Relaxed structures from a DFT study of Cu on C's site in SiC (P63mc)

They can include metastable forms and reference structures, such as a clean host or a free molecule. Learned potentials proposed many of the starting structures, and made any amorphous part.

A periodic cell (C91CuSi92, charge -2, atomic moments summing to 0.5 μB), relaxed in r2SCAN:
184
Lattice="1.5389 7.9964 10.0772 10.7724 7.9964 0 -9.2335 10.6619 0" pbc="T T T"
Si -0.001 5.325 -0.001
Si -6.177 10.669 0.006
Si -4.623 13.326 -0.001
Si 4.619 13.33 0
Si 0.005 15.995 -0.001
Si 3.064 16.011 0.006
C 1.608 2.769 1.876
C 0 5.344 1.884
C 3.097 5.371 1.881
C -4.622 7.998 1.884
C -1.543 8 1.878
C 1.529 8.004 1.876
C 4.594 8.008 1.878
C 7.624 7.984 1.881
C -3.061 10.646 1.88
C -6.098 10.665 1.894
C 0.008 10.662 1.879
C 3.084 10.663 1.878
C 6.172 10.655 1.885
C 9.212 10.715 1.88
C -4.617 13.326 1.887
C -1.565 13.285 1.877
C 1.542 13.322 1.881
C 4.633 13.305 1.885
C 7.685 13.35 1.88
C -0.058 15.874 1.879
C 3.105 15.948 1.893
C -3.088 15.984 1.882
Cu 1.512 18.657 1.9
Si -1.553 4.461 2.509
Si 1.566 4.489 2.511
Si -3.088 7.117 2.507
Si -0.006 7.114 2.505
Si 3.074 7.129 2.507
Si 6.126 7.107 2.507
Si -4.598 9.775 2.514
Si -1.53 9.775 2.507
Si 1.544 9.778 2.503
Si 4.627 9.777 2.506
Si 7.72 9.754 2.514
Si 10.835 9.946 2.544
Si -6.163 12.439 2.518
Si -3.089 12.417 2.51
Si -0.003 12.44 2.504
Si 3.081 12.44 2.506
Si 6.167 12.428 2.512
Si -4.62 15.105 2.509
Si -1.567 15.052 2.511
Si 1.534 15.111 2.516
Si 4.622 15.081 2.514
Si -0.138 17.625 2.554
Si 3.193 17.713 2.627
C 1.547 4.46 4.407
C -0.003 7.112 4.396
C 3.075 7.116 4.399
C -4.603 9.772 4.412
C -1.534 9.774 4.401
C 1.542 9.777 4.394
C 4.621 9.775 4.401
C 7.706 9.763 4.414
C -6.161 12.435 4.42
C -3.082 12.431 4.409
C -0.001 12.445 4.397
C 3.079 12.442 4.399
C 6.16 12.431 4.409
C 9.226 12.448 4.402
C -4.618 15.101 4.403
C -1.552 15.086 4.41
C 1.539 15.11 4.418
C 4.623 15.088 4.411
C 7.686 15.105 4.399
C -3.091 17.765 4.402
C -0.053 17.73 4.462
C 3.144 17.733 4.505
C 1.546 20.493 4.452
Si 1.543 18.654 4.949
Si -0.005 5.332 5.021
Si -1.546 7.992 5.016
Si 1.536 8 5.021
Si 4.616 7.995 5.023
Si -3.073 10.658 5.034
Si 0.005 10.671 5.015
Si 3.08 10.668 5.018
Si 6.167 10.653 5.029
Si 9.238 10.674 5.044
Si -4.622 13.324 5.032
Si -1.545 13.321 5.033
Si 1.539 13.333 5.028
Si 4.621 13.32 5.031
Si 7.693 13.33 5.03
Si -6.149 15.999 5.024
Si -3.081 15.991 5.029
Si 6.151 15.994 5.031
Si -1.551 18.643 5.049
Si -0.017 15.98 5.053
Si 3.093 15.977 5.064
Si 4.639 18.653 5.068
Si 3.08 21.342 5.051
C 1.534 8 6.899
C -3.073 10.662 6.923
C 0.002 10.677 6.89
C 3.079 10.673 6.897
C 6.154 10.66 6.919
C -4.613 13.33 6.924
C -1.539 13.326 6.922
C 1.538 13.325 6.92
C 4.616 13.326 6.921
C 7.69 13.328 6.92
C 10.762 13.325 6.901
C -6.145 15.993 6.903
C -3.079 15.994 6.921
C -0.002 15.98 6.939
C 3.076 15.978 6.946
C 6.152 15.994 6.921
C 9.219 15.985 6.89
C -4.612 18.656 6.902
C -1.549 18.663 6.936
C 1.538 18.66 6.897
C 4.631 18.668 6.949
C -0.01 21.329 6.931
C 3.088 21.334 6.936
Si -0.028 8.899 7.503
Si 3.09 8.896 7.519
Si 1.54 11.547 7.545
Si 9.234 14.217 7.546
Si -7.696 16.866 7.523
Si 1.536 16.888 7.546
Si 0.003 19.545 7.543
Si 3.073 19.549 7.547
Si -1.535 11.55 7.553
Si 4.618 11.55 7.55
Si 7.69 11.55 7.558
Si -3.077 14.219 7.553
Si 0.001 14.211 7.56
Si 3.076 14.209 7.563
Si 6.154 14.218 7.553
Si -4.62 16.887 7.551
Si -1.54 16.882 7.554
Si 4.614 16.883 7.556
Si 7.694 16.88 7.552
Si -3.083 19.547 7.561
Si 6.163 19.552 7.565
Si 1.537 22.214 7.552
Si 4.622 22.22 7.562
C 10.708 16.919 9.348
C 3.103 8.91 9.376
C 1.54 11.549 9.442
C -1.538 11.561 9.444
C 4.62 11.558 9.441
C -3.079 14.222 9.446
C 6.156 14.221 9.445
C 9.234 14.217 9.444
C -4.624 16.888 9.447
C -1.545 16.879 9.448
C 1.535 16.884 9.445
C 4.613 16.883 9.448
C 7.688 16.881 9.443
C -0.001 19.542 9.441
C 3.077 19.548 9.446
C 1.533 22.207 9.443
C 3.073 24.849 9.383
C 0 14.213 9.452
C 3.077 14.212 9.454
C -3.084 19.546 9.453
C 6.165 19.549 9.455
C -1.545 22.213 9.45
C 4.622 22.218 9.455
Si 1.495 8.031 9.918
Si 0.001 10.654 10.073
Si 3.081 10.658 10.073
Si -1.543 13.331 10.074
Si 4.621 13.331 10.074
Si 7.697 13.329 10.073
Si -3.088 15.999 10.074
Si -0.004 15.993 10.069
Si 3.073 15.994 10.068
Si 6.154 15.998 10.071
Si 9.24 15.996 10.073
Si -1.541 18.657 10.07
Si 1.539 18.661 10.068
Si 4.619 18.662 10.068
Si 7.706 18.656 10.075
Si -0.005 21.318 10.068
Si 3.077 21.331 10.07

A periodic cell (C91CuSi92, atomic moments summing to 1.7 μB), relaxed in r2SCAN:
184
Lattice="1.5389 7.9964 10.0772 10.7724 7.9964 0 -9.2335 10.6619 0" pbc="T T T"
Si -4.62 13.326 0.001
C 1.573 2.725 1.882
C -0.001 5.342 1.886
C 3.089 5.354 1.883
C -4.615 7.997 1.886
C -1.54 8 1.884
C 1.533 8.002 1.88
C 4.594 8.005 1.882
C 7.627 7.997 1.881
C -6.09 10.666 1.886
C -3.056 10.657 1.883
C 0.008 10.664 1.882
C 3.08 10.663 1.883
C 6.162 10.659 1.886
C 9.198 10.719 1.882
C -4.618 13.325 1.889
C -1.551 13.305 1.882
C 1.54 13.328 1.885
C 4.628 13.306 1.884
C 7.682 13.348 1.882
C -0.033 15.932 1.884
C 3.109 15.935 1.884
C -3.086 15.989 1.884
Cu 1.536 18.659 1.879
Si -1.559 4.48 2.515
Si 1.557 4.481 2.516
Si -3.081 7.116 2.514
Si -0.003 7.117 2.51
Si 3.069 7.121 2.511
Si 6.113 7.106 2.514
Si -4.578 9.771 2.518
Si -1.525 9.776 2.512
Si 1.541 9.777 2.509
Si 4.618 9.778 2.512
Si 7.695 9.771 2.523
Si -6.156 12.441 2.525
Si -3.081 12.428 2.515
Si 0 12.439 2.511
Si 3.079 12.438 2.511
Si 6.161 12.431 2.516
Si -4.62 15.103 2.514
Si -1.563 15.068 2.517
Si 1.539 15.103 2.523
Si 4.638 15.069 2.518
Si 10.772 9.995 2.592
Si -0.192 17.657 2.593
Si 3.267 17.661 2.593
C 1.542 4.453 4.409
C -0.002 7.114 4.403
C 3.076 7.113 4.404
C -4.606 9.773 4.413
C -1.535 9.777 4.406
C 1.541 9.779 4.402
C 4.618 9.777 4.406
C 7.697 9.77 4.418
C -6.161 12.437 4.42
C -3.08 12.435 4.411
C -0.001 12.444 4.404
C 3.077 12.444 4.404
C 6.157 12.435 4.411
C 9.225 12.448 4.407
C -4.619 15.101 4.407
C -1.547 15.095 4.412
C 1.538 15.11 4.419
C 4.622 15.095 4.413
C 7.692 15.106 4.406
C -3.089 17.768 4.407
C -0.04 17.747 4.463
C 3.116 17.748 4.462
C 1.537 20.481 4.462
Si -0.005 5.335 5.024
Si -1.543 7.998 5.024
Si 1.538 8.002 5.023
Si 4.615 7.999 5.027
Si -3.072 10.662 5.038
Si 0.003 10.67 5.023
Si 3.079 10.669 5.024
Si 6.156 10.661 5.038
Si -4.617 13.325 5.037
Si -1.542 13.323 5.037
Si 1.539 13.329 5.035
Si 4.618 13.323 5.037
Si 7.689 13.332 5.037
Si -6.15 15.997 5.027
Si -3.083 15.991 5.034
Si 6.157 15.992 5.036
Si 1.538 18.659 5.002
Si 9.221 10.679 5.058
Si -0.011 15.976 5.059
Si 3.086 15.976 5.058
Si -1.559 18.658 5.058
Si 4.636 18.659 5.06
Si 3.086 21.341 5.059
C 1.537 7.998 6.913
C -3.075 10.662 6.926
C 0 10.673 6.906
C 3.08 10.674 6.907
C 6.155 10.662 6.926
C -4.614 13.326 6.925
C -1.54 13.329 6.925
C 1.539 13.328 6.925
C 4.617 13.329 6.925
C 7.693 13.33 6.925
C 10.764 13.322 6.905
C -6.147 15.989 6.909
C -3.079 15.995 6.922
C -0.002 15.987 6.938
C 3.077 15.987 6.938
C 6.152 15.995 6.923
C 9.223 15.99 6.906
C -4.609 18.658 6.909
C -1.544 18.66 6.938
C 1.54 18.66 6.908
C 4.624 18.663 6.939
C -0.008 21.328 6.937
C 3.083 21.331 6.938
Si -0.022 8.899 7.513
Si 3.097 8.899 7.513
Si 1.539 11.551 7.548
Si 9.234 14.218 7.548
Si -7.695 16.859 7.514
Si -4.618 16.884 7.549
Si -1.539 11.553 7.554
Si 4.618 11.554 7.554
Si 7.69 11.554 7.562
Si -3.078 14.219 7.555
Si 0 14.213 7.561
Si 3.077 14.213 7.56
Si 6.155 14.219 7.555
Si -1.541 16.881 7.56
Si 1.538 16.884 7.554
Si 4.615 16.883 7.56
Si 7.691 16.881 7.554
Si -3.078 19.549 7.561
Si 0.002 19.546 7.554
Si 3.077 19.548 7.555
Si 6.161 19.548 7.562
Si 1.536 22.213 7.558
Si 4.623 22.213 7.56
C 3.111 8.907 9.392
C -1.539 11.556 9.448
C 1.539 11.551 9.446
C 4.618 11.555 9.448
C -3.079 14.219 9.448
C 6.156 14.219 9.448
C 9.233 14.216 9.445
C -4.618 16.884 9.447
C 1.537 16.885 9.448
C 7.69 16.881 9.447
C 10.737 16.902 9.392
C 0.002 19.545 9.447
C 3.078 19.55 9.449
C 3.077 24.839 9.393
C 0 14.215 9.453
C 3.077 14.215 9.452
C -1.541 16.881 9.452
C 4.614 16.884 9.451
C -3.076 19.547 9.453
C 6.161 19.546 9.453
C -1.543 22.213 9.454
C 1.535 22.211 9.45
C 4.623 22.211 9.451
Si 1.538 7.998 9.833
Si -0.001 10.667 10.069
Si 3.078 10.668 10.069
Si -1.542 13.332 10.073
Si 1.538 13.329 10.075
Si 4.619 13.332 10.074
Si 7.693 13.328 10.073
Si -3.079 15.994 10.074
Si 0 15.995 10.073
Si 3.075 15.995 10.07
Si 6.15 15.996 10.073
Si 9.229 15.991 10.068
Si -4.614 18.659 10.072
Si -1.534 18.658 10.074
Si 1.541 18.661 10.072
Si 4.617 18.661 10.072
Si 7.699 18.657 10.075
Si -0.003 21.32 10.072
Si 3.078 21.327 10.073
Si 6.16 21.32 10.075
Si 1.535 23.987 10.07
Si 4.62 23.988 10.071

A periodic cell (C91CuSi92, charge +2, atomic moments summing to 0.6 μB), relaxed in r2SCAN:
184
Lattice="1.5389 7.9964 10.0772 10.7724 7.9964 0 -9.2335 10.6619 0" pbc="T T T"
Si -1.537 7.994 0
Si 0.004 10.662 0
Cu 1.381 18.567 1.7
C 1.56 2.675 1.873
C -0.002 5.327 1.887
C 3.08 5.335 1.883
C -4.62 7.994 1.887
C -1.542 7.993 1.887
C 1.532 7.995 1.885
C 4.6 7.999 1.882
C 7.658 7.996 1.892
C -6.139 10.67 1.876
C -3.071 10.66 1.886
C 0 10.66 1.887
C 3.074 10.662 1.884
C 6.154 10.66 1.888
C 9.22 10.655 1.878
C -4.617 13.325 1.887
C -1.545 13.31 1.885
C 1.535 13.329 1.887
C 4.613 13.324 1.882
C 7.687 13.324 1.885
C -3.087 15.987 1.887
C -0.022 15.957 1.894
C 3.065 15.983 1.877
Si -1.548 4.463 2.522
Si 1.547 4.468 2.519
Si -3.078 7.106 2.518
Si -0.004 7.111 2.515
Si 3.066 7.111 2.515
Si 6.108 7.097 2.523
Si -4.588 9.764 2.523
Si -1.534 9.769 2.519
Si 1.537 9.772 2.514
Si 4.61 9.776 2.515
Si 7.677 9.771 2.537
Si -6.142 12.445 2.528
Si -3.081 12.43 2.522
Si -0.001 12.432 2.519
Si 3.074 12.437 2.514
Si 6.151 12.436 2.521
Si -4.622 15.1 2.518
Si -1.574 15.065 2.528
Si 1.528 15.09 2.538
Si 4.631 15.086 2.523
Si 10.786 9.959 2.584
Si 3.244 17.685 2.589
Si -0.264 17.614 2.711
C 1.538 4.439 4.409
C -0.005 7.105 4.41
C 3.072 7.106 4.409
C -4.62 9.773 4.413
C -1.541 9.772 4.411
C 1.537 9.773 4.409
C 4.614 9.773 4.406
C 7.69 9.766 4.425
C -6.156 12.438 4.417
C -3.081 12.433 4.415
C -0.002 12.439 4.412
C 3.074 12.445 4.404
C 6.151 12.437 4.413
C 9.226 12.434 4.41
C -4.617 15.1 4.411
C -1.548 15.091 4.419
C 1.53 15.106 4.425
C 4.611 15.104 4.411
C 7.687 15.101 4.41
C -3.088 17.764 4.411
C 3.081 17.765 4.429
C 1.537 20.441 4.426
C -0.054 17.737 4.519
Si -0.006 5.328 5.027
Si -1.547 7.994 5.024
Si 1.535 7.996 5.02
Si 4.613 7.995 5.02
Si -3.077 10.659 5.038
Si -0.002 10.664 5.024
Si 3.076 10.671 5.015
Si 6.146 10.663 5.039
Si -4.612 13.326 5.041
Si -1.544 13.316 5.042
Si 1.536 13.322 5.04
Si 4.613 13.326 5.035
Si 7.686 13.327 5.037
Si -6.152 15.99 5.027
Si -3.083 15.987 5.042
Si 6.152 15.992 5.04
Si 1.524 18.649 5.04
Si 9.214 10.666 5.053
Si -0.016 15.952 5.09
Si 3.073 15.975 5.055
Si -1.58 18.663 5.086
Si 4.629 18.667 5.055
Si 3.092 21.329 5.053
C 1.546 8.003 6.927
C -3.077 10.659 6.926
C 0 10.672 6.913
C 3.082 10.684 6.896
C 6.155 10.663 6.925
C -4.615 13.325 6.926
C -1.539 13.324 6.929
C 1.539 13.327 6.927
C 4.617 13.333 6.922
C 7.694 13.327 6.924
C 10.764 13.324 6.914
C -6.148 15.988 6.915
C -3.076 15.99 6.927
C 3.075 15.993 6.932
C 6.155 15.993 6.925
C 9.226 15.989 6.913
C -4.598 18.652 6.9
C 1.538 18.657 6.921
C 4.617 18.658 6.932
C -0.001 21.323 6.932
C 3.078 21.325 6.931
C -0.004 15.979 6.956
C -1.547 18.66 6.953
Si -0.024 8.901 7.5
Si 3.127 8.915 7.473
Si 1.542 11.554 7.546
Si 4.622 11.561 7.549
Si 9.228 14.216 7.549
Si -7.694 16.857 7.501
Si -4.611 16.881 7.547
Si -1.543 11.552 7.555
Si 7.691 11.552 7.559
Si -3.077 14.212 7.558
Si -0.001 14.204 7.572
Si 3.078 14.214 7.56
Si 6.155 14.218 7.555
Si -1.543 16.877 7.572
Si 1.537 16.88 7.566
Si 4.617 16.88 7.56
Si 7.691 16.882 7.554
Si 0.001 19.546 7.564
Si 3.078 19.547 7.56
Si 6.16 19.546 7.56
Si -3.076 19.554 7.564
Si 1.538 22.212 7.558
Si 4.623 22.208 7.556
C 3.164 8.935 9.354
C 1.545 11.551 9.446
C 4.625 11.562 9.446
C 6.158 14.219 9.449
C 9.233 14.217 9.448
C -4.613 16.884 9.445
C 10.759 16.898 9.42
C 4.619 22.215 9.45
C 3.084 24.862 9.422
C -1.537 11.549 9.451
C -3.078 14.215 9.452
C 0 14.21 9.46
C 3.079 14.217 9.452
C -1.538 16.88 9.46
C 1.539 16.883 9.455
C 4.617 16.882 9.451
C 7.702 16.879 9.452
C 0.007 19.549 9.453
C 6.159 19.543 9.452
C -3.067 19.55 9.456
C 3.079 19.551 9.451
C -1.538 22.214 9.452
C 1.54 22.221 9.454
Si 1.613 8.043 9.631
Si 0.006 10.677 10.06
Si 3.091 10.684 10.051
Si -1.54 13.327 10.074
Si 1.541 13.332 10.074
Si 4.62 13.335 10.071
Si 7.689 13.326 10.074
Si -3.073 15.989 10.074
Si 3.077 15.995 10.074
Si 6.154 15.994 10.071
Si 9.23 15.981 10.07
Si -4.593 18.656 10.055
Si -1.53 18.658 10.075
Si 4.617 18.659 10.074
Si 7.698 18.656 10.076
Si -3.075 21.327 10.075
Si -0.001 21.323 10.074
Si 3.078 21.327 10.076
Si 6.158 21.32 10.071
Si 1.524 23.994 10.072
Si 4.632 23.987 10.06

A periodic cell (C91CuSi92, charge -1), relaxed in r2SCAN:
184
Lattice="1.5389 7.9964 10.0772 10.7724 7.9964 0 -9.2335 10.6619 0" pbc="T T T"
Si -4.625 8.003 0.001
Si -6.173 10.668 0.006
Si 4.613 13.338 0.001
Si -0.006 15.996 0.005
Si 3.064 16.026 0.011
C 1.62 2.752 1.866
C -0.001 5.331 1.883
C 3.09 5.36 1.883
C -4.618 7.992 1.889
C -1.543 7.993 1.88
C 1.526 7.997 1.881
C 4.587 8.004 1.88
C 7.608 7.981 1.882
C -3.058 10.645 1.88
C -6.089 10.664 1.902
C 0.008 10.659 1.879
C 3.081 10.664 1.881
C 6.167 10.655 1.884
C 9.241 10.658 1.874
C -4.607 13.326 1.885
C -1.563 13.28 1.878
C 1.542 13.327 1.884
C 4.622 13.32 1.886
C 7.693 13.326 1.882
C -0.07 15.859 1.882
C -3.094 15.98 1.884
C 3.082 15.995 1.903
Cu 1.514 18.556 1.865
Si -1.541 4.436 2.512
Si 1.564 4.483 2.514
Si -3.081 7.103 2.512
Si -0.008 7.107 2.51
Si 3.069 7.123 2.511
Si 6.112 7.101 2.513
Si 7.708 9.745 2.516
Si -4.582 9.769 2.52
Si -1.528 9.77 2.509
Si 1.543 9.774 2.507
Si 4.62 9.774 2.51
Si 10.884 9.893 2.486
Si -6.136 12.439 2.521
Si -3.084 12.414 2.515
Si -0.001 12.438 2.507
Si 3.078 12.44 2.511
Si 6.16 12.429 2.514
Si -1.58 15.041 2.518
Si -4.623 15.102 2.514
Si 1.527 15.112 2.526
Si 4.617 15.095 2.52
Si -0.184 17.596 2.563
Si 3.233 17.746 2.698
C 1.542 4.445 4.409
C -0.006 7.103 4.401
C 3.072 7.108 4.404
C -4.599 9.766 4.419
C -1.534 9.77 4.402
C 1.539 9.774 4.398
C 4.617 9.771 4.403
C 7.7 9.757 4.412
C -6.15 12.43 4.421
C -3.082 12.429 4.413
C -0.003 12.444 4.399
C 3.077 12.441 4.404
C 6.158 12.429 4.409
C 9.232 12.43 4.405
C -4.621 15.101 4.41
C -1.556 15.083 4.415
C 1.537 15.108 4.424
C 4.621 15.088 4.415
C 7.687 15.095 4.401
C -3.094 17.76 4.408
C 1.553 20.442 4.398
C -0.054 17.725 4.466
C 3.153 17.728 4.543
Si -0.004 5.326 5.027
Si -1.549 7.988 5.015
Si 1.533 7.996 5.02
Si 4.613 7.992 5.026
Si 9.24 10.649 5.027
Si -3.069 10.656 5.037
Si 0.002 10.67 5.015
Si 3.078 10.666 5.019
Si 6.161 10.65 5.028
Si -4.617 13.326 5.039
Si -1.546 13.318 5.038
Si 1.537 13.329 5.032
Si 4.62 13.318 5.034
Si 7.695 13.32 5.031
Si -6.156 15.994 5.033
Si -3.084 15.987 5.038
Si 6.154 15.987 5.036
Si 1.541 18.631 4.981
Si 3.084 21.321 5.037
Si -0.021 15.971 5.06
Si 3.092 15.962 5.08
Si -1.557 18.641 5.053
Si 4.653 18.655 5.086
C 1.53 8.004 6.903
C -3.075 10.664 6.925
C -0.003 10.68 6.89
C 3.077 10.672 6.899
C 6.155 10.658 6.917
C -4.615 13.331 6.93
C -1.541 13.327 6.926
C 1.537 13.325 6.923
C 4.616 13.324 6.922
C 7.691 13.323 6.92
C 10.765 13.326 6.913
C -6.154 15.996 6.917
C -3.083 15.994 6.929
C -0.005 15.979 6.943
C 6.151 15.991 6.923
C 9.213 15.983 6.89
C -4.616 18.656 6.906
C -1.552 18.659 6.939
C 1.537 18.656 6.903
C -0.001 21.32 6.917
C 3.082 21.326 6.925
C 3.076 15.975 6.956
C 4.635 18.667 6.959
Si -0.038 8.904 7.487
Si 3.089 8.898 7.516
Si 1.537 11.549 7.544
Si 4.619 11.55 7.547
Si 9.23 14.216 7.548
Si -7.7 16.88 7.537
Si 0 19.54 7.545
Si 1.537 22.21 7.549
Si 7.694 11.544 7.55
Si -1.539 11.554 7.554
Si -3.078 14.219 7.558
Si -0.001 14.209 7.563
Si 3.075 14.205 7.567
Si 6.153 14.215 7.552
Si -4.622 16.887 7.556
Si -1.543 16.88 7.559
Si 1.534 16.882 7.552
Si 4.615 16.88 7.563
Si 7.689 16.882 7.551
Si -3.085 19.547 7.561
Si 3.074 19.546 7.551
Si 6.165 19.555 7.572
Si 4.616 22.219 7.562
C 10.678 16.937 9.333
C 3.099 8.918 9.382
C 1.538 11.549 9.442
C -1.545 11.564 9.447
C 4.627 11.561 9.438
C 6.155 14.22 9.445
C 9.229 14.219 9.445
C 1.535 16.884 9.447
C 7.679 16.884 9.443
C -0.002 19.543 9.44
C 3.076 19.551 9.447
C -1.538 22.212 9.445
C 1.534 22.212 9.441
C 3.065 24.888 9.424
C -3.082 14.225 9.452
C -0.001 14.213 9.455
C 3.077 14.212 9.457
C -4.624 16.891 9.453
C -1.545 16.88 9.451
C 4.61 16.883 9.452
C -3.085 19.548 9.456
C 6.158 19.556 9.46
C 4.611 22.231 9.459
Si 1.46 8.103 9.876
Si -0.009 10.665 10.06
Si 3.091 10.672 10.057
Si -1.544 13.332 10.074
Si 1.538 13.322 10.074
Si 4.622 13.332 10.073
Si 7.692 13.327 10.074
Si -0.003 15.993 10.07
Si 3.071 15.994 10.072
Si 6.147 15.996 10.073
Si 9.222 15.996 10.072
Si -1.541 18.657 10.071
Si 1.538 18.661 10.069
Si 4.615 18.663 10.072
Si 7.696 18.659 10.074
Si -3.077 21.326 10.073
Si -0.003 21.317 10.069
Si 3.074 21.332 10.074

A periodic cell (C47CuSi48, charge +1, atomic moments summing to 1.1 μB), relaxed in r2SCAN:
96
Lattice="0 0 10.0772 9.2335 5.3309 0 0 10.6619 0" pbc="T T T"
Si 4.615 2.672 0.013
Si 0 5.341 0.012
Si 3.072 5.342 0.008
Si 6.144 5.335 0.002
Si 1.544 8.013 0.005
Si 4.619 8.003 0.011
Si 3.089 10.668 0.003
Si 6.161 10.667 0.008
Si 7.685 13.336 0.007
Cu 9.214 15.82 1.809
C 1.563 2.682 1.887
C 4.616 2.666 1.903
C 0.002 5.339 1.901
C 3.053 5.338 1.892
C 6.074 5.336 1.896
C 1.54 8.003 1.902
C 4.621 7.996 1.901
C 7.693 7.982 1.886
C 6.173 10.642 1.892
C 3.155 10.672 1.899
C 7.671 13.287 1.9
Si 4.564 4.44 2.534
Si 1.536 4.465 2.529
Si 3.093 7.098 2.538
Si 6.148 7.099 2.537
Si 4.664 9.762 2.534
Si 7.705 9.783 2.53
Si 3.091 12.44 2.538
Si 6.136 12.406 2.537
Si 9.228 12.446 2.548
Si 0.03 1.896 2.567
Si 7.441 4.33 2.643
Si 1.774 9.714 2.659
C 0.004 1.782 4.428
C 1.537 4.445 4.419
C 4.601 4.437 4.425
C 0 7.114 4.437
C 3.082 7.102 4.427
C 6.156 7.102 4.427
C 4.631 9.768 4.425
C 7.7 9.774 4.418
C 3.08 12.434 4.429
C 6.15 12.428 4.427
C 7.646 4.419 4.485
C 1.586 9.756 4.495
Si 1.551 2.675 5.049
Si 7.688 8.004 5.044
Si 9.232 15.98 5.022
Si 0.002 5.331 5.053
Si 3.073 5.329 5.056
Si 6.121 5.333 5.073
Si 1.551 7.976 5.076
Si 4.619 7.995 5.055
Si 3.115 10.667 5.078
Si 6.163 10.656 5.056
Si 4.617 13.326 5.056
Si 7.682 13.304 5.075
C 1.543 2.68 6.922
C 4.618 2.669 6.941
C 0.002 5.334 6.939
C 3.073 5.336 6.941
C 6.132 5.333 6.938
C 9.231 5.336 6.921
C 1.546 7.99 6.948
C 4.616 8.001 6.94
C 7.693 8.013 6.918
C 3.101 10.666 6.943
C 6.161 10.665 6.941
C 7.687 13.32 6.947
Si 1.567 0.908 7.516
Si 7.664 6.241 7.511
Si 0 8.87 7.533
Si 0.002 3.559 7.559
Si 3.083 3.562 7.568
Si 6.152 3.558 7.572
Si 1.538 6.219 7.579
Si 4.606 6.229 7.576
Si 3.083 8.89 7.572
Si 6.155 8.891 7.568
Si 7.699 11.547 7.577
Si 4.631 11.558 7.578
C 1.584 0.925 9.397
C 7.646 6.257 9.388
C 9.232 14.209 9.432
C 0.002 3.562 9.458
C 3.083 3.568 9.462
C 6.155 3.563 9.466
C 1.536 6.233 9.47
C 4.609 6.23 9.467
C 3.081 8.896 9.467
C 6.155 8.895 9.462
C 4.627 11.56 9.469
C 7.698 11.558 9.467
Si 9.227 5.389 9.768
Si 1.545 2.682 10.069
Si 7.693 8.007 10.067

A periodic cell (C47CuSi48, charge +3), relaxed in HSE06:
96
Lattice="0 0 10.0772 9.2335 5.3309 0 0 10.6619 0" pbc="T T T"
Si 1.531 2.687 0.005
Si 4.609 2.663 0.013
Si 3.076 5.333 0.01
Si 6.139 5.317 0.003
Si 1.557 7.993 0.004
Si 4.621 7.994 0.013
Si 7.698 8.017 0.002
Si 3.091 10.648 0.005
Si 6.155 10.662 0.01
Si 9.232 10.669 0.013
Si 7.672 13.324 0.005
Cu 0.014 10.655 1.36
C 1.542 2.664 1.9
C 4.614 2.665 1.901
C 3.071 5.337 1.896
C 6.154 5.34 1.898
C 1.528 7.994 1.9
C 4.616 7.996 1.902
C 7.686 7.99 1.897
C 3.076 10.669 1.901
C 6.154 10.656 1.896
C 9.231 10.664 1.902
C 7.699 13.325 1.9
Si 3.085 1.784 2.548
Si 4.596 4.433 2.54
Si 1.538 4.469 2.54
Si 3.094 7.096 2.54
Si 6.143 7.114 2.545
Si 4.639 9.763 2.539
Si 7.691 9.794 2.54
Si 6.135 12.427 2.54
Si 9.23 12.427 2.547
Si 7.543 4.358 2.634
Si 9.231 7.285 2.633
Si 1.698 9.681 2.641
C 3.078 1.779 4.433
C 1.537 4.449 4.425
C 4.61 4.441 4.424
C 3.08 7.107 4.425
C 6.151 7.11 4.43
C 4.62 9.771 4.424
C 7.693 9.78 4.424
C 6.148 12.437 4.425
C 9.231 12.438 4.433
C 7.689 4.441 4.474
C 9.232 7.114 4.474
C 1.542 9.771 4.479
Si -0.001 0.002 5.068
Si 1.563 2.689 5.055
Si 4.619 2.669 5.058
Si 3.077 5.333 5.055
Si 6.122 5.343 5.055
Si 1.544 7.964 5.058
Si 4.612 8 5.058
Si 7.668 8.019 5.054
Si 3.109 10.674 5.057
Si 6.154 10.662 5.055
Si 9.232 10.659 5.057
Si 7.686 13.296 5.056
C 1.546 2.692 6.932
C 4.616 2.667 6.943
C 3.076 5.332 6.94
C 6.128 5.326 6.931
C 1.555 7.977 6.934
C 4.614 7.999 6.943
C 7.684 8.023 6.93
C 3.103 10.657 6.933
C 6.154 10.663 6.94
C 9.232 10.661 6.942
C 7.675 13.309 6.933
C 9.232 5.331 7.049
Si 1.64 0.949 7.506
Si 7.591 6.28 7.504
Si 9.232 14.1 7.507
Si 3.091 3.569 7.577
Si 6.145 3.55 7.571
Si 1.542 6.2 7.577
Si 4.597 6.227 7.576
Si 3.086 8.881 7.572
Si 6.139 8.9 7.576
Si 9.232 8.895 7.57
Si 7.69 11.531 7.577
Si 4.636 11.558 7.577
Si 9.229 5.334 9.154
C 1.563 0.904 9.44
C 7.667 6.236 9.434
C 9.232 14.191 9.441
C 3.075 3.556 9.47
C 6.152 3.554 9.464
C 1.538 6.224 9.47
C 4.617 6.22 9.469
C 3.079 8.886 9.466
C 6.157 8.886 9.469
C 9.232 8.889 9.464
C 4.615 11.55 9.471
C 7.694 11.554 9.47
